Relaxed structures: Si0.09375Ge0.90625/Si0.3125Ge0.6875 on Si0.75Ge0.25(110)

Each layer is strained to the substrate's lattice, and an alloy is one quasirandom cell.

Bulk Si0.3125Ge0.6875, strained in its (110) plane (22 Ge and 10 Si atoms), relaxed in r2SCAN+rVV10:
32
Lattice="7.7584 0 0 0 10.972 0 0 0 7.9458" pbc="T T T"
Ge 1.91 4.133 0.996
Ge 5.849 4.127 1
Ge 3.887 5.513 1
Si 7.751 5.518 0.997
Si 1.936 9.618 1.025
Ge 5.822 9.596 0.998
Si 3.856 10.949 1
Si 0.023 10.969 1.022
Si 1.936 8.261 2.946
Si 0.001 1.333 2.957
Ge 3.878 1.337 2.954
Ge 1.91 2.742 2.998
Ge 5.848 2.719 2.964
Ge 0.002 6.881 2.953
Ge 3.877 6.902 2.98
Si 5.823 8.257 2.997
Ge 1.932 9.569 4.937
Ge 7.73 10.966 4.935
Si 1.934 4.101 4.961
Ge 5.823 4.093 4.958
Ge 0.026 5.498 4.962
Ge 3.852 5.49 4.957
Si 5.829 9.551 4.962
Ge 3.909 10.943 4.963
Ge 1.935 2.764 6.932
Si 5.828 8.262 6.935
Ge 0.006 1.322 6.975
Ge 3.873 1.33 6.981
Ge 5.823 2.738 6.967
Ge 3.901 6.882 6.95
Ge 7.736 6.859 6.978
Ge 1.931 8.272 6.991

A superlattice of the two layers (102 Ge and 26 Si atoms), relaxed in r2SCAN:
128
Lattice="7.7584 0 0 0 10.972 0 0 0 32.0114" pbc="T T T"
Ge 3.884 0.01 1.007
Si 7.753 0.03 1.039
Ge 1.937 4.1 1.006
Ge 5.822 4.09 1.028
Ge 3.886 5.504 1.021
Ge 7.752 5.508 1.011
Ge 1.908 9.617 1.016
Ge 5.851 9.587 0.967
Si 7.757 1.333 3
Ge 3.881 1.352 3.024
Ge 1.909 2.73 3.02
Ge 5.85 2.727 3.031
Ge 0.002 6.838 3.035
Ge 3.877 6.843 3.035
Ge 1.937 8.252 3.024
Ge 5.822 8.252 3.011
Ge 0.006 0.047 5.019
Ge 3.874 0.023 5.05
Ge 5.827 4.085 5.045
Ge 3.873 5.484 5.049
Ge 1.934 9.591 5.043
Ge 5.825 9.602 5.033
Ge 1.931 4.057 5.069
Ge 0.006 5.493 5.052
Ge 0.026 1.351 7.088
Ge 3.852 1.379 7.065
Si 1.932 2.747 7.066
Ge 5.825 2.75 7.066
Ge 0 6.841 7.064
Ge 3.88 6.85 7.063
Ge 1.931 8.257 7.068
Ge 5.827 8.26 7.058
Si 0.004 0.038 9.097
Ge 3.876 0.019 9.078
Ge 1.936 4.071 9.05
Ge 5.822 4.093 9.079
Ge 0.004 5.496 9.078
Ge 3.874 5.49 9.072
Ge 1.908 9.611 9.087
Ge 5.85 9.617 9.077
Si 0.001 1.337 11.058
Ge 3.879 1.355 11.099
Ge 1.909 2.731 11.084
Ge 5.85 2.73 11.085
Ge 0.004 6.833 11.102
Ge 3.875 6.837 11.084
Ge 1.937 8.248 11.097
Ge 5.821 8.249 11.093
Ge 0.005 0.046 13.072
Ge 3.874 0.022 13.125
Ge 1.932 4.057 13.13
Ge 5.826 4.08 13.105
Ge 0.006 5.494 13.126
Ge 3.872 5.485 13.101
Ge 1.932 9.59 13.115
Ge 5.827 9.598 13.116
Ge 0.032 1.344 15.14
Si 1.933 2.747 15.127
Ge 5.823 2.738 15.126
Ge 0.005 6.838 15.147
Ge 3.874 6.861 15.105
Ge 5.828 8.259 15.141
Ge 3.846 1.355 15.161
Ge 1.93 8.279 15.159
Si 0.031 0.007 17.134
Ge 1.908 4.103 17.092
Ge 5.851 4.131 17.103
Si 0.005 5.507 17.109
Ge 3.875 5.501 17.105
Si 1.936 9.618 17.142
Si 3.847 10.959 17.117
Ge 5.821 9.63 17.16
Si 0.004 1.334 19.072
Ge 3.876 1.34 19.071
Ge 1.909 2.741 19.116
Ge 5.85 2.719 19.069
Ge 0.005 6.881 19.058
Ge 3.874 6.901 19.083
Si 1.935 8.262 19.058
Si 5.823 8.255 19.124
Ge 1.932 9.569 21.048
Ge 7.727 10.963 21.048
Si 1.933 4.106 21.072
Ge 5.823 4.095 21.065
Ge 0.026 5.501 21.07
Ge 3.852 5.492 21.067
Si 5.829 9.545 21.085
Ge 3.912 10.94 21.075
Ge 1.935 2.766 23.042
Ge 0.006 1.322 23.088
Ge 3.873 1.331 23.089
Ge 5.824 2.74 23.076
Ge 3.902 6.883 23.064
Ge 7.735 6.86 23.088
Ge 1.931 8.273 23.101
Si 5.828 8.263 23.055
Si 7.752 5.52 25.05
Ge 1.908 4.133 25.055
Ge 5.851 4.128 25.058
Ge 3.886 5.514 25.061
Si 1.936 9.623 25.076
Ge 5.821 9.6 25.057
Si 0.024 10.971 25.083
Si 3.855 10.951 25.05
Si 0.002 1.33 27.02
Ge 3.878 1.337 27.002
Ge 5.85 2.717 27.021
Ge 0.003 6.887 26.999
Ge 3.876 6.907 27.041
Si 1.936 8.266 26.992
Si 5.823 8.259 27.049
Ge 1.909 2.742 27.058
Si 1.932 4.106 29.018
Ge 5.825 4.1 29.01
Ge 0.026 5.5 29.002
Ge 3.853 5.492 29.021
Si 5.828 9.549 29.009
Ge 1.933 9.571 28.981
Ge 3.911 10.94 29.006
Ge 7.728 10.965 29.001
Ge 0.001 1.33 31.042
Ge 3.879 1.352 31
Ge 1.934 2.765 30.986
Ge 5.825 2.752 31.023
Ge 3.908 6.873 31.027
Ge 7.731 6.864 31.01
Ge 1.932 8.252 31.016
Si 5.828 8.264 30.978
